Relaxed structures from a DFT study of P on Si's site next to interstitial O in SiC (P63mc); 4H polytype

They can include metastable forms, forms that only their symmetry keeps from distorting, and reference structures, such as a clean host or a free molecule. Many lattices were held, and may come from another functional. Learned potentials proposed many of the starting structures, and made any amorphous part.

A supercell with the defect (48 C, 1 O, 1 P and 47 Si atoms, charge +1), relaxed in r2SCAN:
97
Lattice="9.2337 5.3311 0 -9.2337 5.3311 0 0 5.3311 10.0772" pbc="T T T"
Si 0.003 0.007 0.005
Si 1.542 2.672 -0.001
Si -6.159 5.332 0.005
Si -3.075 5.321 0.005
Si 3.079 5.34 0.001
Si -4.617 7.997 0.012
Si -1.531 7.995 0.009
Si 1.547 8.001 0.01
C -1.455 2.702 1.708
C 6.154 5.316 1.828
C 4.596 7.993 1.807
C 1.547 2.668 1.892
C -6.149 5.32 1.902
C -3.079 5.313 1.905
C 0.01 5.333 1.892
C 3.084 5.336 1.901
C -4.612 7.996 1.898
C -1.54 7.999 1.9
C 1.551 7.996 1.906
C -0.003 10.669 1.897
Si 6.203 7.132 2.099
Si -0.007 1.791 2.499
Si -4.612 4.407 2.504
Si -1.523 4.421 2.5
Si 1.544 4.443 2.522
Si 4.623 4.447 2.516
Si -6.152 7.103 2.52
Si -3.076 7.097 2.522
Si 0.005 7.107 2.52
Si 3.099 7.111 2.505
Si -1.545 9.785 2.516
Si 1.535 9.776 2.523
O 6.562 7.465 3.629
C -1.527 4.427 4.421
C 1.549 4.45 4.415
C -6.161 7.086 4.414
C -3.089 7.082 4.414
C 0.001 7.108 4.415
C 3.115 7.14 4.444
C 4.609 9.683 4.446
C -4.62 9.759 4.417
C -1.571 9.796 4.418
C 1.519 9.776 4.416
C -0.029 12.455 4.415
C 6.046 7.114 4.878
Si -3.061 5.308 5.043
Si 0.005 5.33 5.044
Si -7.704 7.996 5.041
Si -4.626 7.977 5.036
Si -1.55 7.995 5.034
Si 1.518 8.013 5.045
Si -0.02 10.682 5.035
Si 3.049 10.651 5.049
Si 3.084 5.319 5.051
Si 7.714 8.022 5.149
Si -3.114 10.594 5.145
P 4.536 8.011 5.163
C 0.011 5.332 6.928
C -4.621 7.992 6.92
C -1.54 7.997 6.918
C 1.54 7.999 6.921
C -6.157 10.666 6.929
C -0.006 10.677 6.918
C 3.067 10.66 6.927
C 6.154 10.652 6.92
C 1.539 13.332 6.927
C 4.575 8.007 6.953
C -3.084 10.641 6.997
C -1.495 13.349 7.014
Si -1.53 6.214 7.538
Si -6.163 8.885 7.546
Si 0.006 8.901 7.528
Si 4.61 11.546 7.542
Si 1.536 6.227 7.563
Si -3.083 8.867 7.569
Si 3.04 8.906 7.593
Si 6.176 8.889 7.57
Si -4.629 11.528 7.59
Si -1.532 11.554 7.59
Si 1.532 11.563 7.56
Si 0.026 14.233 7.602
C -1.532 6.215 9.42
C -6.168 8.899 9.431
C -3.077 8.877 9.44
C 0.039 8.911 9.397
C 6.152 8.868 9.445
C 4.613 11.547 9.428
C 1.542 6.228 9.459
C 3.08 8.893 9.469
C -1.535 11.547 9.477
C -4.619 11.555 9.47
C 1.543 11.562 9.456
C 0.014 14.225 9.486
Si -4.64 8.005 10.009
Si -1.484 8.02 9.965
Si 6.157 10.642 10.015
Si 0.011 10.665 10.076

A supercell with the defect (48 C, 1 O, 1 P and 47 Si atoms, charge +1), relaxed in HSE06:
97
Lattice="9.2337 5.3311 0 -9.2337 5.3311 0 0 5.3311 10.0772" pbc="T T T"
Si 0.003 0.008 0.005
Si 1.542 2.672 -0.001
Si -6.159 5.332 0.005
Si -3.075 5.32 0.005
Si 0.011 5.333 -0.001
Si 3.079 5.34 0.001
Si -4.618 7.997 0.012
Si -1.531 7.995 0.009
Si 1.547 8.001 0.011
C -1.456 2.702 1.707
C 6.154 5.314 1.827
C 4.594 7.994 1.805
C 1.547 2.667 1.893
C -6.149 5.32 1.903
C -3.08 5.312 1.906
C 0.009 5.332 1.893
C 3.083 5.336 1.901
C -4.612 7.996 1.899
C -1.541 7.999 1.901
C 1.551 7.996 1.907
C -0.003 10.669 1.898
Si 6.202 7.132 2.096
Si -0.009 1.792 2.5
Si -4.612 4.407 2.505
Si -1.524 4.418 2.501
Si 1.544 4.443 2.522
Si 4.623 4.446 2.515
Si -6.153 7.103 2.52
Si -3.077 7.097 2.522
Si 0.004 7.106 2.52
Si 3.098 7.111 2.505
Si -1.545 9.785 2.515
Si 1.534 9.776 2.523
O 6.555 7.463 3.626
C -1.528 4.426 4.422
C 1.55 4.45 4.415
C -6.161 7.087 4.415
C -3.089 7.082 4.415
C 0.002 7.107 4.415
C 3.118 7.141 4.444
C 4.609 9.683 4.447
C -4.619 9.76 4.417
C -1.571 9.795 4.418
C 1.519 9.776 4.416
C -0.031 12.455 4.416
C 6.052 7.119 4.869
Si -3.062 5.308 5.042
Si 0.005 5.329 5.044
Si 3.085 5.32 5.05
Si -7.705 7.996 5.04
Si -4.625 7.978 5.036
Si -1.55 7.995 5.034
Si 1.519 8.012 5.044
Si -0.02 10.682 5.035
Si 3.049 10.651 5.048
Si -3.113 10.596 5.146
P 4.538 8.012 5.162
Si 7.716 8.023 5.157
C 0.011 5.332 6.929
C -4.621 7.992 6.92
C -1.54 7.997 6.918
C 1.54 7.999 6.92
C -6.157 10.666 6.929
C -0.006 10.677 6.918
C 3.068 10.66 6.928
C 6.154 10.652 6.92
C 1.539 13.332 6.927
C 4.576 8.007 6.951
C -3.083 10.642 6.998
C -1.494 13.349 7.019
Si -1.53 6.214 7.537
Si -6.163 8.885 7.546
Si 0.007 8.901 7.527
Si 4.61 11.547 7.542
Si 1.536 6.227 7.563
Si -3.083 8.867 7.569
Si 3.041 8.906 7.592
Si 6.175 8.889 7.57
Si -4.629 11.529 7.59
Si -1.531 11.554 7.591
Si 1.532 11.562 7.56
Si 0.027 14.233 7.604
C -1.532 6.215 9.42
C -6.169 8.899 9.43
C -3.077 8.877 9.44
C 0.039 8.911 9.396
C 6.151 8.867 9.445
C 4.613 11.547 9.428
C 1.541 6.228 9.459
C 3.081 8.892 9.469
C -1.535 11.547 9.478
C -4.619 11.555 9.47
C 1.543 11.562 9.456
C 0.014 14.226 9.488
Si -4.641 8.005 10.007
Si -1.484 8.02 9.963
Si 6.157 10.641 10.014

A supercell with the defect (48 C, 1 O, 1 P and 47 Si atoms, charge +1), relaxed in PBEsol:
97
Lattice="9.2337 5.3311 0 -9.2337 5.3311 0 0 5.3311 10.0772" pbc="T T T"
Si 0.003 0.008 0.007
Si 1.542 2.672 0
Si -6.159 5.332 0.006
Si -3.075 5.32 0.006
Si 0.011 5.333 0
Si 3.079 5.34 0.002
Si -4.618 7.996 0.013
Si -1.531 7.994 0.008
Si 1.547 8.001 0.012
C -1.451 2.703 1.705
C 6.153 5.31 1.829
C 4.59 7.994 1.806
C 1.547 2.667 1.893
C -6.149 5.319 1.903
C -3.08 5.311 1.907
C 0.009 5.331 1.893
C 3.083 5.335 1.902
C -4.612 7.995 1.9
C -1.541 7.998 1.901
C 1.55 7.995 1.908
C -0.003 10.669 1.898
Si 6.202 7.131 2.084
Si -0.008 1.792 2.501
Si -4.612 4.406 2.507
Si -1.523 4.418 2.504
Si 1.544 4.442 2.522
Si 4.622 4.445 2.516
Si -6.153 7.102 2.52
Si -3.077 7.096 2.522
Si 0.004 7.106 2.52
Si 3.097 7.11 2.508
Si -1.545 9.784 2.516
Si 1.534 9.776 2.523
O 6.563 7.48 3.626
C -1.526 4.427 4.422
C 1.55 4.45 4.415
C -6.161 7.085 4.414
C -3.09 7.082 4.414
C 0.001 7.107 4.415
C 3.115 7.141 4.443
C 4.609 9.681 4.446
C -4.621 9.758 4.415
C -1.57 9.795 4.417
C 1.519 9.776 4.416
C -0.029 12.456 4.414
C 6.047 7.118 4.868
Si -3.062 5.307 5.042
Si 0.006 5.33 5.045
Si 3.085 5.321 5.05
Si -7.704 7.996 5.041
Si -4.626 7.977 5.036
Si -1.55 7.995 5.033
Si 1.518 8.012 5.043
Si 3.05 10.649 5.048
Si -0.02 10.682 5.034
Si -3.113 10.595 5.142
P 4.534 8.012 5.162
Si 7.72 8.025 5.157
C 0.012 5.332 6.929
C -4.621 7.993 6.92
C -1.54 7.998 6.918
C 1.541 7.998 6.92
C -6.157 10.667 6.929
C -0.006 10.678 6.916
C 3.067 10.66 6.928
C 6.154 10.652 6.92
C 1.538 13.332 6.926
C 4.576 8.007 6.953
C -3.083 10.643 6.997
C -1.493 13.349 7.021
Si -1.531 6.214 7.536
Si -6.163 8.886 7.545
Si 0.007 8.902 7.525
Si 4.61 11.547 7.541
Si 1.536 6.227 7.564
Si -3.083 8.867 7.568
Si 3.04 8.907 7.594
Si 6.174 8.888 7.568
Si -4.629 11.53 7.59
Si -1.532 11.554 7.591
Si 1.532 11.563 7.56
Si 0.029 14.235 7.606
C -1.532 6.215 9.421
C -6.17 8.9 9.43
C -3.077 8.877 9.441
C 0.042 8.913 9.393
C 6.151 8.865 9.445
C 4.613 11.547 9.429
C 1.542 6.228 9.46
C 3.081 8.892 9.471
C -1.536 11.546 9.479
C -4.619 11.555 9.471
C 1.543 11.562 9.456
C 0.014 14.226 9.49
Si -4.643 8.005 10.006
Si -1.482 8.02 9.958
Si 6.157 10.641 10.013

A supercell with the defect (48 C, 1 O, 1 P and 47 Si atoms, charge +1), relaxed in RPBE:
97
Lattice="9.2337 5.3311 0 -9.2337 5.3311 0 0 5.3311 10.0772" pbc="T T T"
Si 0.003 0.008 0.006
Si 1.541 2.672 0
Si -6.159 5.332 0.006
Si -3.075 5.32 0.006
Si 0.012 5.333 0
Si 3.078 5.34 0.002
Si -4.618 7.996 0.013
Si -1.531 7.995 0.009
Si 1.547 8.002 0.012
C -1.45 2.704 1.703
C 6.153 5.309 1.827
C 4.59 7.994 1.806
C 1.547 2.667 1.893
C -6.149 5.32 1.903
C -3.079 5.312 1.907
C 0.009 5.332 1.893
C 3.083 5.335 1.902
C -4.612 7.995 1.9
C -1.541 7.998 1.901
C 1.55 7.996 1.908
C -0.003 10.669 1.898
Si 6.201 7.13 2.08
Si -0.007 1.792 2.501
Si -4.613 4.407 2.506
Si -1.523 4.418 2.503
Si 1.544 4.443 2.522
Si 4.622 4.445 2.516
Si -6.153 7.103 2.52
Si -3.076 7.096 2.522
Si 0.004 7.106 2.52
Si 3.096 7.11 2.507
Si -1.545 9.784 2.516
Si 1.534 9.776 2.524
O 6.564 7.471 3.623
C -1.526 4.428 4.421
C 1.55 4.45 4.415
C -6.161 7.086 4.414
C -3.09 7.082 4.414
C 0.001 7.107 4.414
C 3.113 7.14 4.441
C 4.608 9.685 4.445
C -4.62 9.759 4.415
C -1.571 9.795 4.417
C 1.519 9.776 4.415
C -0.028 12.456 4.414
C 6.049 7.114 4.877
Si -3.061 5.308 5.041
Si 0.006 5.33 5.044
Si 3.084 5.321 5.049
Si -7.704 7.996 5.04
Si -4.626 7.977 5.035
Si -1.55 7.995 5.033
Si 1.518 8.012 5.043
Si -0.02 10.683 5.034
Si 3.049 10.651 5.048
Si -3.113 10.592 5.145
P 4.533 8.012 5.164
Si 7.72 8.025 5.158
C 0.012 5.332 6.929
C -4.621 7.992 6.92
C -1.54 7.997 6.918
C 1.541 7.998 6.92
C -6.157 10.667 6.929
C -0.006 10.678 6.917
C 3.067 10.661 6.928
C 6.154 10.652 6.92
C 1.539 13.332 6.926
C 4.575 8.008 6.958
C -3.083 10.642 7.001
C -1.493 13.349 7.021
Si -1.531 6.214 7.536
Si -6.163 8.886 7.545
Si 0.007 8.902 7.525
Si 4.61 11.547 7.541
Si 1.536 6.227 7.564
Si -3.083 8.866 7.569
Si 3.039 8.908 7.595
Si 6.174 8.888 7.57
Si -4.629 11.529 7.592
Si -1.531 11.554 7.592
Si 1.532 11.563 7.56
Si 0.029 14.235 7.605
C -1.532 6.214 9.42
C -6.17 8.9 9.429
C -3.078 8.877 9.441
C 0.042 8.913 9.393
C 6.151 8.865 9.445
C 4.613 11.547 9.428
C 1.541 6.228 9.459
C 3.081 8.893 9.471
C -1.536 11.546 9.479
C -4.619 11.555 9.472
C 1.543 11.563 9.456
C 0.014 14.226 9.49
Si -4.643 8.005 10.006
Si -1.483 8.02 9.957
Si 6.157 10.64 10.012
